Relaxed point defects in MgLa4Si3O13 (P63)

Each is one defect in a periodic cell, named by the atoms that it adds and removes. Nearby atoms may have rearranged, and its site needn't be the most stable one. Unless it was free, the lattice is the bulk crystal's, which may come from another functional.

La in place of one O atom (La17Mg4O51Si12, charge -3), loosely relaxed in r2SCAN:
84
Lattice="9.5618 0 0 4.7809 8.2808 0 0 0 13.9768" pbc="T T T"
La 4.825 2.803 0.09
Mg 9.548 5.447 0.127
O 3.913 5.091 0.334
O 3.155 0.926 0.392
O 7.16 2.16 0.592
O 9.563 0.011 0.963
O 11.138 5.431 1.532
O 8.814 6.906 1.497
O 8.822 4.047 1.565
O 6.133 4.136 1.551
Si 3.744 0.204 1.728
Si 3.103 4.936 1.739
La 6.029 6.458 1.743
La 10.513 1.985 1.794
La 12.132 8.155 1.77
Si 7.454 3.177 2.007
O 5.014 1.101 2.203
O 3.235 3.368 2.157
O 8.237 1.79 2.721
O 3.832 6.027 2.714
O 2.528 0.318 2.812
La 9.572 5.453 3.498
Mg 4.474 2.526 3.615
O 10.381 3.099 3.9
O 7.021 5.855 3.891
O 11.323 7.418 3.901
Si 6.785 4.187 4.312
O 5.079 4.169 4.513
O 0.105 0.09 4.583
La 8.343 2.013 5.112
O 3.089 2.435 5.093
O 5.618 1.327 5.152
Si 11.298 3.309 5.222
La 4.153 6.283 5.182
Si 10.639 8.021 5.228
La 2.312 0.011 5.288
O 11.605 4.9 5.311
O 9.29 7.124 5.467
O 10.41 2.747 6.479
O 6.207 6.635 6.5
O 11.632 7.599 6.491
La 7.993 4.97 6.777
Mg 10.739 5.825 6.805
La 4.963 2.884 6.975
O 2.981 0.931 7.466
O 3.984 5.159 7.475
O 7.309 2.239 7.6
O 9.499 0.087 8.437
O 8.71 6.948 8.633
O 11.215 5.452 8.666
Si 3.707 0.273 8.766
La 10.583 2.062 8.785
La 5.963 6.385 8.794
O 8.613 4.021 8.946
Si 3.165 4.875 8.858
La 12.078 8.164 8.868
O 5.091 1.086 9.006
Si 7.349 3.009 9.063
O 3.22 3.302 9.174
O 5.931 3.707 9.368
O 2.635 0.53 9.987
O 3.86 5.822 9.983
O 7.736 1.883 10.162
La 9.505 5.537 10.581
Mg 4.696 2.73 10.653
O 10.302 3.146 10.941
O 7.121 6.054 10.941
O 11.194 7.353 10.928
O 9.525 0.027 11.789
O 5.446 1.342 12.057
O 3.174 2.884 12.062
O 5.612 4.13 12.116
La 2.215 0.162 12.291
Si 11.221 3.398 12.263
Si 6.837 5.169 12.288
La 3.76 6.3 12.322
Si 10.537 8.049 12.254
La 8.306 1.871 12.487
O 11.07 4.979 12.604
O 9.232 7.155 12.602
O 8.254 4.462 12.659
O 6.371 6.329 13.339
O 10.52 2.45 13.395
O 11.733 7.909 13.358

La in place of one O atom (La17Mg4O51Si12, charge +2, atomic moments summing to 0.6 μB), loosely relaxed in r2SCAN:
84
Lattice="9.5618 0 0 4.7809 8.2808 0 0 0 13.9768" pbc="T T T"
La 4.736 2.75 0.087
Mg 9.501 5.522 0.091
O 3.03 0.919 0.425
O 7.135 2.202 0.424
O 3.983 5.075 0.399
O 14.296 8.277 1.143
O 8.7 4.092 1.539
O 11.111 5.442 1.51
O 8.747 6.897 1.508
Si 3.062 4.906 1.741
La 12.039 8.131 1.7
Si 3.681 0.198 1.75
La 10.549 1.971 1.757
Si 7.447 3.082 1.774
La 5.965 6.378 1.77
O 4.996 1.082 2.111
O 6.031 3.797 2.122
O 3.169 3.341 2.167
O 7.906 1.923 2.842
O 3.793 5.924 2.792
O 2.499 0.322 2.881
La 9.529 5.469 3.419
Mg 4.715 2.693 3.516
O 10.199 2.951 3.933
O 7.054 6.027 3.894
O 11.255 7.333 3.852
O 5.313 4.163 4.896
O 4.866 8.137 4.904
O 5.66 1.376 4.989
O 3.094 2.472 5.041
Si 6.858 4.793 5.005
La 8.318 1.706 5.194
Si 11.228 3.206 5.168
La 3.756 6.123 5.166
Si 10.679 8.069 5.155
O 11.231 4.827 5.337
La 7.078 8.176 5.299
O 9.4 7.213 5.72
O 6.781 5.741 6.435
O 11.817 7.859 6.359
O 10.375 2.613 6.468
La 9.086 4.75 6.824
La 4.779 2.71 6.943
O 7.43 2.469 7.393
O 4.049 5.123 7.384
O 3.039 0.965 7.482
Mg 10.347 7.191 7.528
O 5.171 8.124 8.358
O 5.381 0.641 8.5
O 11.17 5.652 8.452
O 8.602 6.915 8.563
Si 3.805 0.261 8.748
Si 3.077 4.943 8.686
La 1.153 1.969 8.848
La 6.111 6.048 8.752
Si 7.291 3.016 8.92
O 3.069 3.37 9.012
O 8.166 4.376 9.003
La 12.608 8.09 9.142
O 5.754 3.433 9.196
O 7.94 1.953 9.943
O 3.82 5.802 9.871
O 3.091 0.776 10.099
Mg 4.574 2.812 10.739
La 9.482 5.581 10.666
O 10.28 3.214 10.895
O 11.182 7.36 10.898
O 7.047 6.175 10.956
O 9.415 0.008 11.518
O 5.511 1.404 11.988
O 5.545 4.188 12.04
O 3.121 2.933 12.108
Si 10.539 8.097 12.219
La 2.176 0.151 12.291
La 8.269 1.918 12.338
Si 11.152 3.415 12.269
Si 6.772 5.215 12.266
La 3.704 6.238 12.314
O 8.197 4.513 12.611
O 11.011 4.99 12.644
O 9.213 7.233 12.587
O 10.43 2.405 13.337
O 11.741 7.919 13.318
O 6.305 6.329 13.37

La in place of one O atom (La17Mg4O51Si12, charge +4, atomic moments summing to 0.5 μB), relaxed in r2SCAN:
84
Lattice="9.5618 0 0 4.7809 8.2808 0 0 0 13.9768" pbc="T T T"
La 4.75 2.733 0.078
Mg 9.504 5.526 0.06
O 3.015 0.901 0.439
O 7.169 2.19 0.429
O 4.019 5.072 0.424
O 14.317 8.263 1.188
O 8.73 4.074 1.547
O 11.145 5.454 1.505
O 8.766 6.88 1.512
Si 3.696 0.185 1.748
La 10.563 1.958 1.749
La 5.97 6.37 1.745
La 12.051 8.148 1.683
Si 7.459 3.078 1.775
Si 3.094 4.897 1.757
O 5.011 1.077 2.085
O 6.048 3.8 2.127
O 3.164 3.331 2.181
O 3.809 5.9 2.834
O 2.54 0.303 2.911
O 7.886 1.94 2.883
La 9.623 5.459 3.31
Mg 4.706 2.661 3.475
O 11.227 7.334 3.842
O 7.205 5.939 3.886
O 10.142 2.98 3.977
O 5.309 4.136 4.883
O 4.893 8.115 4.928
O 5.537 1.36 4.973
Si 6.71 4.899 5.013
O 3.022 2.524 5.101
Si 10.627 8.071 5.136
La 8.329 1.645 5.198
Si 11.158 3.249 5.222
La 3.66 6.158 5.181
La 7.125 8.255 5.294
O 11.132 4.875 5.37
O 9.401 7.156 5.753
O 11.805 7.926 6.315
O 6.837 5.723 6.424
O 10.275 2.708 6.53
La 9.091 4.843 6.933
La 4.727 2.706 6.977
O 7.376 2.71 7.237
O 4.052 5.13 7.361
O 3.03 0.934 7.474
Mg 10.416 7.276 7.557
O 5.163 8.092 8.326
O 11.152 5.62 8.389
O 5.373 0.687 8.529
O 8.652 6.902 8.534
Si 3.804 0.246 8.748
Si 3.069 4.918 8.655
Si 7.305 3.049 8.843
La 6.099 6.066 8.797
La 1.149 1.917 8.911
O 3.068 3.339 8.951
O 8.259 4.365 8.981
O 5.792 3.474 9.2
La 12.647 8.046 9.257
O 7.996 1.961 9.806
O 3.799 5.746 9.868
O 3.047 0.715 10.087
Mg 4.615 2.826 10.75
La 9.49 5.574 10.708
O 10.278 3.205 10.903
O 11.168 7.319 10.92
O 7.056 6.152 10.955
O 14.14 8.279 11.418
O 5.545 1.397 11.972
O 3.128 2.906 12.102
O 5.551 4.176 12.054
Si 10.544 8.089 12.235
La 2.167 0.149 12.296
La 8.255 1.941 12.297
Si 11.159 3.388 12.278
Si 6.772 5.208 12.276
La 3.691 6.202 12.332
O 8.199 4.515 12.632
O 9.212 7.239 12.614
O 11.021 4.961 12.666
O 10.426 2.361 13.326
O 11.758 7.911 13.318
O 6.291 6.336 13.361

La in place of one O atom (La17Mg4O51Si12, charge -2, atomic moments summing to 0.5 μB), loosely relaxed in r2SCAN:
84
Lattice="9.5618 0 0 4.7809 8.2808 0 0 0 13.9768" pbc="T T T"
La 4.795 2.748 0.066
Mg 9.519 5.454 0.11
O 3.945 5.053 0.325
O 3.134 0.909 0.392
O 7.155 2.194 0.562
O 4.761 8.225 1.007
O 11.121 5.463 1.477
O 8.787 6.898 1.505
O 8.704 4.109 1.56
Si 3.698 0.189 1.743
Si 3.07 4.929 1.701
La 6.018 6.374 1.72
La 10.473 1.926 1.787
La 12.089 8.124 1.787
O 5.944 3.894 1.867
Si 7.433 3.142 2.02
O 3.141 3.362 2.12
O 4.964 1.088 2.226
O 8.142 1.786 2.75
O 3.827 5.994 2.688
O 2.443 0.272 2.78
Mg 4.548 2.696 3.461
La 9.564 5.475 3.472
O 10.306 3.057 3.888
O 6.869 5.948 3.944
O 11.358 7.419 3.932
Si 6.82 4.304 4.501
O 9.641 0.169 4.702
O 5.095 4.159 4.664
O 3.122 2.383 4.938
O 11.705 4.904 4.996
Si 11.378 3.322 5.068
La 4.168 6.332 5.114
La 2.299 0.031 5.249
La 8.316 2.104 5.161
O 5.731 1.263 5.309
Si 10.654 7.938 5.289
O 9.212 7.166 5.352
O 10.617 3.059 6.504
O 11.606 7.409 6.539
O 6.248 6.629 6.636
Mg 11.233 5.44 6.822
La 4.921 2.849 6.894
La 8.187 5.251 6.909
O 3.084 0.999 7.437
O 3.728 5.108 7.375
O 7.306 2.145 7.61
O 9.455 0.252 8.465
O 8.768 7.026 8.686
Si 3.72 0.342 8.791
La 10.641 2.196 8.761
O 11.186 5.264 8.793
O 8.689 3.956 8.904
Si 3.198 4.847 8.913
La 5.958 6.67 8.911
La 12.016 8.203 8.856
Si 7.352 3.037 8.988
O 6.002 3.926 9.023
O 5.07 1.169 9.124
O 3.348 3.295 9.267
O 2.537 0.511 9.925
O 3.901 5.899 9.92
O 7.507 2.007 10.221
Mg 4.81 2.701 10.628
La 9.527 5.506 10.607
O 7.14 6.056 10.927
O 11.195 7.344 10.931
O 10.283 3.089 10.958
O 14.327 8.268 11.76
O 5.627 4.084 12.007
O 5.419 1.301 12.096
O 3.162 2.812 12.071
Si 6.837 5.132 12.242
La 2.221 0.145 12.298
Si 11.218 3.352 12.271
La 3.749 6.291 12.319
Si 10.54 8.016 12.271
La 8.294 1.854 12.464
O 8.251 4.433 12.632
O 11.086 4.942 12.582
O 9.241 7.111 12.625
O 6.353 6.249 13.326
O 10.495 2.431 13.415
O 11.747 7.883 13.363

La in place of one O atom (La17Mg4O51Si12, charge -4, atomic moments summing to 0.5 μB), loosely relaxed in r2SCAN:
84
Lattice="9.5618 0 0 4.7809 8.2808 0 0 0 13.9768" pbc="T T T"
La 4.837 2.813 0.105
Mg 9.557 5.416 0.133
O 3.905 5.089 0.339
O 3.169 0.916 0.379
O 7.12 2.133 0.61
O 9.547 0.03 0.916
O 6.231 4.226 1.439
O 8.883 3.975 1.481
O 8.783 6.869 1.473
O 11.137 5.408 1.553
Si 3.738 0.171 1.712
La 10.526 1.991 1.775
Si 3.105 4.931 1.751
La 6.01 6.489 1.756
La 12.129 8.162 1.797
Si 7.472 3.197 2.006
O 5.009 1.039 2.217
O 3.282 3.363 2.162
O 8.281 1.794 2.695
O 3.83 6.03 2.713
O 2.511 0.287 2.778
La 9.488 5.395 3.497
Mg 4.552 2.504 3.641
O 10.399 3.113 3.878
O 6.953 5.833 3.905
O 11.421 7.454 3.976
Si 6.74 4.128 4.258
O 0.131 0.076 4.506
O 5.019 4.207 4.557
La 8.335 2.012 5.046
O 3.102 2.421 5.054
O 5.551 1.28 5.219
Si 11.314 3.293 5.204
La 4.134 6.308 5.192
La 2.317 0.042 5.267
Si 10.62 7.987 5.266
O 11.609 4.876 5.361
O 9.258 7.089 5.391
O 10.432 2.652 6.427
O 6.187 6.729 6.53
O 11.553 7.555 6.565
La 7.925 4.987 6.693
Mg 10.727 5.766 6.871
La 4.952 2.92 6.952
O 3.031 0.958 7.47
O 3.98 5.201 7.505
O 7.284 2.234 7.606
O 9.475 0.136 8.45
O 11.234 5.452 8.732
O 8.734 6.978 8.655
Si 3.711 0.298 8.789
La 10.583 2.095 8.755
La 5.965 6.42 8.806
O 8.627 4.016 8.91
Si 3.189 4.888 8.894
La 12.066 8.179 8.882
O 5.072 1.12 9.114
Si 7.354 3.022 9.057
O 3.241 3.309 9.178
O 5.95 3.748 9.352
O 2.581 0.526 9.967
O 3.888 5.818 10.028
O 7.714 1.914 10.184
Mg 4.734 2.725 10.639
La 9.509 5.538 10.574
O 10.315 3.156 10.921
O 7.129 6.053 10.939
O 11.207 7.358 10.949
O 9.509 0.046 11.782
O 3.193 2.883 12.043
O 5.467 1.344 12.087
O 5.626 4.125 12.119
Si 11.239 3.394 12.24
La 2.204 0.168 12.284
Si 6.837 5.177 12.29
La 3.76 6.315 12.343
Si 10.537 8.047 12.272
La 8.299 1.879 12.517
O 11.074 4.968 12.607
O 9.221 7.159 12.588
O 8.255 4.47 12.659
O 6.349 6.349 13.318
O 10.547 2.425 13.36
O 11.716 7.882 13.389

La in place of one Mg atom (La17Mg3O52Si12, charge +1), loosely relaxed in r2SCAN:
84
Lattice="9.5618 0 0 4.7809 8.2808 0 0 0 13.9768" pbc="T T T"
La 4.782 2.761 0.079
O 3.107 0.893 0.434
O 7.237 2.249 0.432
O 4 5.145 0.43
O 0.005 0.004 1.269
O 8.648 4.142 1.717
O 11.213 5.415 1.712
O 8.822 7.004 1.718
Si 3.743 0.314 1.832
La 10.564 2.025 1.827
Si 7.422 3.087 1.831
Si 3.179 4.886 1.828
La 6.034 6.408 1.829
La 12.096 8.137 1.826
O 5.08 1.172 2.135
O 3.259 3.301 2.136
O 6.011 3.815 2.137
O 2.546 0.484 2.928
O 7.876 1.965 2.924
O 3.92 5.844 2.92
Mg 4.783 2.762 3.621
La 9.561 5.523 3.66
O 10.307 3.144 3.93
O 7.131 6.067 3.931
O 11.249 7.356 3.929
O 4.779 8.278 4.746
O 5.531 1.353 5.06
O 3.19 2.825 5.056
O 5.626 4.115 5.057
La 2.243 0.129 5.298
La 8.328 1.878 5.295
Si 11.239 3.357 5.261
Si 6.851 5.153 5.262
La 3.769 6.269 5.291
Si 10.599 8.054 5.262
O 8.279 4.46 5.621
O 11.116 4.939 5.624
O 9.287 7.161 5.622
O 10.504 2.404 6.37
O 6.401 6.266 6.374
O 11.79 7.886 6.372
La 4.785 2.761 7.044
Mg 9.561 5.521 7.039
O 3.12 0.943 7.406
O 7.189 2.23 7.406
O 4.039 5.111 7.405
O 0.007 0.004 8.193
O 8.713 4.158 8.515
O 11.167 5.459 8.514
O 8.806 6.94 8.517
La 10.597 2.001 8.731
Si 7.483 3.117 8.75
Si 3.124 4.922 8.748
La 5.998 6.392 8.732
La 12.103 8.176 8.732
Si 3.742 0.246 8.75
O 5.056 1.115 9.141
O 3.226 3.351 9.146
O 6.075 3.822 9.145
O 2.531 0.394 9.841
O 7.963 1.994 9.839
O 3.852 5.903 9.836
La 9.563 5.523 10.358
Mg 4.784 2.76 10.557
O 10.312 2.951 10.906
O 6.96 6.162 10.909
O 11.411 7.454 10.904
O 5.681 1.425 12.05
O 4.779 8.277 11.962
O 3.173 2.655 12.054
O 5.488 4.212 12.052
La 2.266 0.121 12.225
La 8.325 1.9 12.224
Si 11.27 3.329 12.16
O 8.227 4.332 12.2
O 11.251 4.96 12.208
Si 6.809 5.138 12.159
La 3.749 6.256 12.22
O 9.2 7.271 12.207
Si 10.606 8.099 12.158
O 10.454 2.801 13.486
O 6.767 6.101 13.491
O 11.472 7.66 13.486
La 9.555 5.523 13.973

Mg in place of one O atom (La16Mg5O51Si12, charge +2), loosely relaxed in r2SCAN:
84
Lattice="9.5618 0 0 4.7809 8.2808 0 0 0 13.9768" pbc="T T T"
La 4.765 2.745 0.018
Mg 9.55 5.51 0.037
O 3.06 0.923 0.441
O 7.187 2.208 0.377
O 4.012 5.107 0.397
O 14.338 8.277 1.242
O 8.705 4.143 1.521
O 11.137 5.462 1.52
O 8.776 6.932 1.544
Si 7.465 3.112 1.709
Si 3.089 4.901 1.731
La 5.995 6.364 1.745
La 12.07 8.123 1.692
Si 3.724 0.241 1.774
La 10.587 2.011 1.751
O 5.057 1.109 2.103
O 3.192 3.329 2.132
O 6.045 3.809 2.069
O 7.92 1.978 2.809
O 3.815 5.856 2.845
O 2.562 0.408 2.927
La 9.511 5.534 3.425
Mg 4.772 2.789 3.489
O 10.197 3.135 3.942
O 7.147 5.983 3.868
O 11.314 7.392 3.934
O 4.735 8.099 4.757
O 5.458 4.166 4.935
O 5.546 1.392 5.003
La 8.208 1.565 5.064
O 3.026 2.985 5.2
Si 6.857 5.012 5.181
La 3.745 6.08 5.214
Si 10.524 8.078 5.176
La 2.219 0.007 5.287
Si 11.038 3.361 5.32
O 9.192 7.207 5.462
O 10.682 4.906 5.785
O 6.429 6.158 6.328
O 10.175 2.473 6.419
O 11.518 7.764 6.479
Mg 8.795 3.967 6.675
La 4.779 2.789 7.019
Mg 10.181 6.335 7.13
O 7.374 2.429 7.289
O 3.1 0.956 7.382
O 4.017 5.13 7.388
O 4.867 8.262 8.235
O 8.909 7.007 8.491
O 8.663 4.213 8.592
O 11.241 5.559 8.606
Si 3.815 0.301 8.719
La 6.103 6.357 8.734
Si 7.451 3.124 8.792
Si 3.169 4.935 8.776
La 10.652 1.969 8.857
La 12.225 8.145 8.879
O 5.149 1.18 8.999
O 3.228 3.352 9.111
O 6.027 3.803 9.101
O 7.942 1.999 9.845
O 2.666 0.431 9.873
O 3.94 5.89 9.856
Mg 4.777 2.767 10.584
La 9.578 5.547 10.558
O 10.301 3.155 10.897
O 7.151 6.059 10.876
O 11.253 7.362 10.886
O 9.569 0.027 11.677
O 5.534 1.354 12
O 3.173 2.797 12.019
O 5.622 4.125 12.011
Si 11.234 3.37 12.234
Si 6.856 5.157 12.218
Si 10.604 8.056 12.222
La 2.266 0.123 12.267
La 8.334 1.907 12.273
La 3.789 6.267 12.254
O 8.283 4.466 12.58
O 11.132 4.958 12.563
O 9.294 7.165 12.588
O 6.39 6.271 13.331
O 11.805 7.893 13.322
O 10.492 2.438 13.362

Mg in place of one O atom (La16Mg5O51Si12, charge +4), relaxed in r2SCAN:
84
Lattice="9.5618 0 0 4.7809 8.2808 0 0 0 13.9768" pbc="T T T"
La 4.783 2.723 0.001
Mg 9.612 5.458 0.028
O 7.269 2.19 0.337
O 4.071 5.095 0.439
O 2.88 0.754 0.548
O 14.299 8.267 1.358
O 8.962 4.022 1.463
Si 7.628 3.129 1.594
O 11.207 5.527 1.555
La 10.565 2.002 1.68
La 5.926 6.394 1.677
O 8.598 6.781 1.727
La 12.03 8.148 1.704
Si 3.683 0.114 1.803
Si 3.128 4.883 1.754
O 5.023 1.025 1.967
O 6.276 3.957 2.011
O 3.164 3.275 2.062
O 7.812 2.073 2.879
O 3.882 5.731 2.925
O 2.753 0.479 3.149
Mg 3.842 2.11 3.548
La 9.685 5.456 3.482
Mg 6.336 3.211 3.821
O 10.371 3.048 3.92
O 11.333 7.425 3.933
O 7.947 4.229 4.675
O 5.487 1.537 4.759
O 4.918 7.96 4.833
Si 10.584 8.226 5.147
La 8.549 1.582 5.213
O 3.117 2.928 5.198
O 5.518 4.372 5.245
Si 11.12 3.347 5.338
La 3.621 6.093 5.257
O 9.293 7.306 5.511
La 7.047 8.252 5.607
O 10.892 4.926 5.683
Si 6.984 4.59 5.919
O 10.422 2.329 6.403
O 11.7 8.268 6.357
O 7.173 5.981 6.672
O 7.201 3.225 6.932
La 4.659 2.833 7.152
Mg 9.653 5.834 7.254
O 4.095 5.199 7.434
O 3.139 0.984 7.5
O 4.869 8.26 8.083
O 8.83 4.4 8.536
O 11.262 5.662 8.521
Si 7.558 3.42 8.611
O 8.998 7.101 8.666
La 10.582 2.022 8.838
Si 3.156 5.008 8.773
La 12.139 8.093 8.825
Si 3.842 0.365 8.864
La 6.074 6.477 8.916
O 5.145 1.304 9.118
O 3.206 3.423 9.106
O 6.127 3.93 9.149
O 8.033 2.056 9.349
O 2.623 0.49 9.937
O 3.895 5.939 9.893
Mg 4.823 2.824 10.608
La 9.601 5.585 10.605
O 10.278 3.185 10.899
O 11.243 7.389 10.923
O 7.175 6.119 10.965
O 9.525 0.058 11.576
O 5.591 1.382 12.047
O 5.637 4.133 12.042
La 8.308 1.936 12.126
O 3.182 2.784 12.052
Si 11.229 3.349 12.232
La 2.228 0.145 12.274
Si 6.857 5.178 12.27
La 3.763 6.28 12.268
Si 10.622 8.072 12.278
O 8.277 4.484 12.639
O 11.146 4.926 12.62
O 9.318 7.202 12.706
O 10.472 2.353 13.298
O 11.851 7.892 13.344
O 6.332 6.297 13.358

Mg in place of one O atom (La16Mg5O51Si12, charge -2), relaxed in r2SCAN:
84
Lattice="9.5618 0 0 4.7809 8.2808 0 0 0 13.9768" pbc="T T T"
La 4.757 2.769 0.037
Mg 9.526 5.524 0.1
O 3.975 5.109 0.345
O 3.127 0.937 0.379
O 7.136 2.254 0.39
O 9.548 0.059 1.13
O 8.667 4.204 1.491
O 11.095 5.478 1.475
O 8.771 6.956 1.541
Si 3.717 0.256 1.746
Si 7.446 3.168 1.725
Si 3.051 4.968 1.693
La 10.54 2.042 1.817
La 6.005 6.418 1.762
La 12.104 8.173 1.78
O 6.01 3.851 2.04
O 3.176 3.4 2.108
O 5.013 1.147 2.156
O 3.775 6.019 2.715
O 2.484 0.425 2.805
O 7.983 2.016 2.752
Mg 4.666 2.835 3.525
La 9.418 5.543 3.596
O 7.034 6.106 3.832
O 10.301 3.213 3.921
O 11.342 7.458 3.901
O 9.453 0.176 4.596
O 5.127 4.379 4.74
O 5.772 1.512 5.034
O 3.146 2.605 4.98
Si 6.685 4.934 5.101
La 2.152 0.104 5.229
La 8.303 2.168 5.156
Si 11.289 3.361 5.231
La 3.841 6.353 5.185
Si 10.618 8.18 5.154
O 9.207 7.41 5.309
O 11.389 4.967 5.482
O 6.203 6.34 6.136
O 10.551 2.46 6.39
O 11.467 7.691 6.494
Mg 10.22 6.085 6.907
La 4.906 2.839 6.952
Mg 8.211 4.361 7.026
O 3.063 0.846 7.409
O 4.072 5.119 7.427
O 7.44 2.067 7.635
O 4.868 8.184 8.306
O 8.939 6.925 8.524
O 11.243 5.472 8.57
La 6.086 6.214 8.598
Si 3.816 0.223 8.712
La 10.652 1.939 8.723
Si 3.174 4.867 8.767
La 12.168 8.075 8.814
O 8.597 3.966 8.947
O 5.141 1.107 8.994
Si 7.377 2.898 9.054
O 3.215 3.284 9.085
O 5.966 3.65 9.26
O 2.714 0.426 9.912
O 3.917 5.798 9.887
O 7.745 1.788 10.165
La 9.582 5.48 10.54
Mg 4.72 2.659 10.581
O 10.33 3.04 10.908
O 7.134 6.028 10.875
O 11.253 7.333 10.908
O 4.849 8.242 11.804
O 5.405 1.28 12.042
O 3.191 2.799 12.017
O 5.615 4.107 12.06
La 2.326 0.083 12.237
Si 11.248 3.348 12.222
Si 6.871 5.119 12.217
La 3.803 6.237 12.23
Si 10.595 8.012 12.244
La 8.406 1.832 12.402
O 11.15 4.942 12.501
O 8.297 4.413 12.553
O 9.31 7.082 12.616
O 11.803 7.898 13.342
O 10.538 2.49 13.42
O 6.463 6.231 13.354

Mg in place of one O atom (La16Mg5O51Si12, charge -4), loosely relaxed in r2SCAN:
84
Lattice="9.5618 0 0 4.7809 8.2808 0 0 0 13.9768" pbc="T T T"
La 4.755 2.754 0.094
Mg 9.5 5.509 0.125
O 3.104 0.918 0.419
O 7.15 2.256 0.372
O 3.958 5.095 0.376
O 4.778 8.263 1.202
O 8.641 4.202 1.502
O 11.07 5.434 1.499
O 8.754 6.937 1.558
Si 7.448 3.137 1.738
Si 3.027 4.938 1.716
Si 3.697 0.233 1.783
La 10.51 1.989 1.836
La 5.987 6.378 1.822
La 12.11 8.143 1.825
O 5.994 3.801 2.049
O 3.168 3.367 2.114
O 5.002 1.12 2.176
O 8.001 1.963 2.732
O 3.741 5.976 2.75
O 2.478 0.4 2.851
Mg 4.652 2.796 3.558
La 9.382 5.497 3.609
O 10.301 3.196 3.901
O 6.985 6.104 3.89
O 11.343 7.433 3.937
O 9.484 0.089 4.582
O 5.108 4.377 4.729
O 3.139 2.581 4.951
Si 6.746 4.784 5.032
O 5.744 1.469 5.053
La 8.256 2.25 5.203
Si 11.289 3.33 5.208
La 3.84 6.352 5.242
Si 10.571 8.138 5.172
La 2.108 0.047 5.32
O 9.147 7.383 5.252
O 11.344 4.935 5.485
O 6.37 6.147 6.298
O 10.551 2.437 6.358
O 11.356 7.609 6.527
La 4.951 2.911 6.957
Mg 10.142 5.938 6.955
Mg 7.829 4.339 7.254
O 3.154 0.9 7.401
O 3.95 5.185 7.407
O 7.274 2.106 7.795
O 4.814 8.259 7.906
O 6.282 4.207 8.575
O 11.199 5.357 8.646
O 8.931 6.966 8.576
La 10.49 2.029 8.721
La 6.032 6.501 8.67
Si 3.776 0.272 8.76
Si 3.197 4.912 8.817
La 12.137 8.143 8.75
O 8.729 3.889 9.003
O 5.066 1.135 9.206
O 3.404 3.377 9.26
Si 7.339 2.941 9.355
O 2.536 0.384 9.85
O 8.438 1.498 9.911
O 3.9 5.972 9.862
La 9.56 5.468 10.552
Mg 4.856 2.661 10.676
O 7.107 6.072 10.921
O 11.264 7.358 10.948
O 10.366 3.078 10.969
O 4.853 8.235 11.939
O 5.466 1.281 12.141
O 3.181 2.747 12.119
O 5.524 4.196 12.096
La 8.318 1.913 12.198
Si 6.841 5.146 12.242
La 2.292 0.103 12.265
Si 11.247 3.344 12.301
La 3.782 6.261 12.271
Si 10.598 7.99 12.297
O 8.265 4.439 12.593
O 11.152 4.944 12.564
O 9.285 7.091 12.633
O 6.462 6.243 13.405
O 11.77 7.829 13.419
O 10.476 2.488 13.459

Mg in place of one O atom (La16Mg5O51Si12, charge +3, atomic moments summing to 0.4 μB), loosely relaxed in r2SCAN:
84
Lattice="9.5618 0 0 4.7809 8.2808 0 0 0 13.9768" pbc="T T T"
La 4.791 2.754 0.009
Mg 9.611 5.511 0.058
O 7.286 2.195 0.324
O 4.058 5.107 0.436
O 2.953 0.852 0.49
O 9.552 0.008 1.377
O 8.934 4.044 1.468
Si 7.622 3.121 1.597
O 11.196 5.54 1.557
O 8.698 6.85 1.591
Si 3.735 0.167 1.738
La 10.573 2.035 1.678
La 12.059 8.137 1.719
Si 3.116 4.902 1.753
La 5.977 6.412 1.774
O 5.069 1.075 1.96
O 6.261 3.937 2.01
O 3.168 3.298 2.068
O 7.82 2.059 2.872
O 3.879 5.759 2.913
O 2.777 0.512 3.071
Mg 3.843 2.137 3.545
La 9.567 5.492 3.505
Mg 6.359 3.199 3.831
O 10.37 3.018 3.911
O 11.327 7.434 3.934
O 5.462 1.524 4.77
O 8.003 4.048 4.782
O 4.895 7.928 4.839
La 8.566 1.57 5.246
O 3.114 2.991 5.18
La 3.597 6.052 5.23
Si 10.602 8.223 5.164
Si 11.102 3.363 5.322
O 5.53 4.33 5.26
La 7.081 8.105 5.47
O 9.344 7.286 5.573
O 10.859 4.937 5.675
Si 6.995 4.536 5.94
O 10.416 2.375 6.42
O 11.721 8.274 6.366
O 7.209 5.911 6.719
O 7.15 3.174 6.996
La 4.627 2.807 7.126
Mg 9.627 5.808 7.255
O 3.117 0.919 7.445
O 4.092 5.201 7.43
O 4.817 8.26 8.127
O 11.252 5.646 8.522
O 8.809 4.373 8.571
Si 7.525 3.402 8.651
O 8.997 7.082 8.681
Si 3.814 0.346 8.828
La 10.565 2.011 8.818
Si 3.152 5 8.766
La 12.113 8.095 8.818
La 6.061 6.478 8.908
O 5.109 1.297 9.091
O 3.193 3.411 9.083
O 6.106 3.928 9.206
O 8.004 2.047 9.409
O 2.599 0.481 9.91
O 3.888 5.917 9.9
Mg 4.828 2.835 10.601
La 9.595 5.593 10.609
O 10.286 3.191 10.89
O 11.261 7.395 10.92
O 7.159 6.128 10.968
O 9.527 0.058 11.597
O 5.607 1.399 12.026
O 3.189 2.808 12.031
La 8.316 1.945 12.118
O 5.639 4.156 12.064
Si 11.234 3.362 12.224
La 2.228 0.148 12.271
Si 6.862 5.199 12.29
La 3.772 6.287 12.284
Si 10.627 8.088 12.262
O 8.287 4.497 12.633
O 11.142 4.938 12.615
O 9.31 7.224 12.652
O 10.479 2.368 13.29
O 6.365 6.313 13.39
O 11.83 7.893 13.353
